Relaxed surfaces of Sc5S2Se6 (P21)

Miller indices refer to the conventional cell with roughly a = 10.8 Å, b = 10.8 Å, c = 12.1 Å, beta = 116.6°. A slab's termination, or an adsorbate's site, needn't be the most stable one. Unless it was free, the lattice is the bulk crystal's, which may come from another functional.

A (010) slab (8 S, 20 Sc and 24 Se atoms), relaxed in r2SCAN with the first 26 atoms held:
52
Lattice="10.8101 0 0 -5.4524 10.734 0 0 0 23.29" pbc="T T F"
Se 9.448 1.394 10.247
S -1.494 6.619 10.183
Sc 6.817 6.847 10.223
Sc 4.115 9.411 10.223
Sc 6.76 1.314 10.29
Se 4.053 1.358 10.291
Sc 3.99 4.049 10.282
Se 6.769 4.042 10.328
Se 1.35 4.073 10.258
Se 4.077 6.701 10.31
Se 1.356 9.374 10.316
Sc -1.279 4.13 10.396
S -4.198 9.318 10.425
S 4.161 4.007 12.865
Sc -4.105 9.516 12.917
Se 6.685 1.311 12.98
Sc 3.929 1.429 13.02
Se -1.405 4.006 13.002
Sc 3.949 6.6 13.016
Se 1.317 6.703 13.043
Se 6.7 6.717 13.017
Sc 1.317 9.336 12.998
Se 3.997 9.331 12.982
Se -1.387 9.446 13.02
S 1.445 1.258 13.128
Sc 6.749 3.988 13.118
Se 1.204 1.515 7.042
S 1.191 6.678 7.167
Se -3.443 7.796 7.294
Se -1.559 9.311 7.318
Se 6.527 0.993 7.477
Se 3.981 3.902 7.58
Se -1.398 4.002 7.56
Sc 9.465 1.28 7.678
Sc 1.37 4.125 7.714
S 3.879 9.514 7.672
Sc 3.737 1.335 7.756
Sc -1.19 6.605 7.779
Sc 1.467 9.091 7.779
Sc 1.475 1.344 15.537
Sc -1.411 4.365 15.471
S 6.953 4.231 15.638
Sc 6.606 6.691 15.605
Sc 1.363 6.831 15.576
Sc -1.355 9.478 15.58
Se 3.989 6.509 15.728
Se 1.253 9.381 15.718
Se 4.01 1.357 15.759
Se -4.089 9.399 15.778
Se 1.376 4.028 16.215
Se -1.407 6.843 16.285
S -0.297 2.655 16.932

A (001) slab (8 S, 20 Sc and 24 Se atoms), relaxed in r2SCAN:
52
Lattice="10.8101 0 0 0 10.8306 0 0 0 23.1983" pbc="T T F"
S 8.289 10.742 6.269
Se 4.228 4.098 7.106
Se 6.772 1.261 7.286
Se 4.178 9.33 7.445
Se 9.511 4.021 7.463
Se 1.482 6.544 7.549
Se 6.829 6.78 7.488
S 1.255 1.469 7.576
Sc 9.625 1.472 7.739
Sc 1.62 3.962 7.726
Sc 6.81 4.137 7.66
Sc 4.062 6.687 7.707
Sc 6.673 9.421 7.823
Sc 1.481 1.143 10.105
Se 1.391 9.393 10.12
Sc 3.995 9.523 10.132
Se 6.789 4.051 10.164
Se 9.524 1.298 10.272
Se 1.372 3.98 10.296
Sc 9.429 4.079 10.305
Se 4.098 6.729 10.307
Sc 6.922 6.705 10.267
Se 9.5 6.669 10.295
Sc 1.301 6.805 10.288
S 6.675 9.287 10.272
S 3.942 1.158 10.373
S 1.51 6.573 12.826
Se 1.355 1.314 12.891
Se 6.763 1.254 12.903
Sc 9.341 1.29 12.931
Sc 4.151 1.39 12.91
S 9.588 3.871 12.926
Se 6.739 6.713 12.926
Se 4.08 9.395 12.903
Sc 6.833 9.494 12.893
Se 9.474 9.467 13.034
Se 4.061 3.978 13.078
Sc 1.457 4.108 13.067
Sc 3.971 6.559 13.094
Sc 9.589 4.006 15.375
Sc 1.39 1.272 15.492
Sc 6.637 6.888 15.459
Sc 3.832 9.377 15.472
Sc 9.452 9.552 15.538
Se 3.971 1.129 15.65
S 4.197 6.885 15.622
Se 9.434 1.365 15.711
Se 6.751 9.437 15.735
Se 1.274 3.915 15.753
Se 9.49 6.677 15.912
Se 1.224 9.513 16.093
S 7.973 5.327 16.929
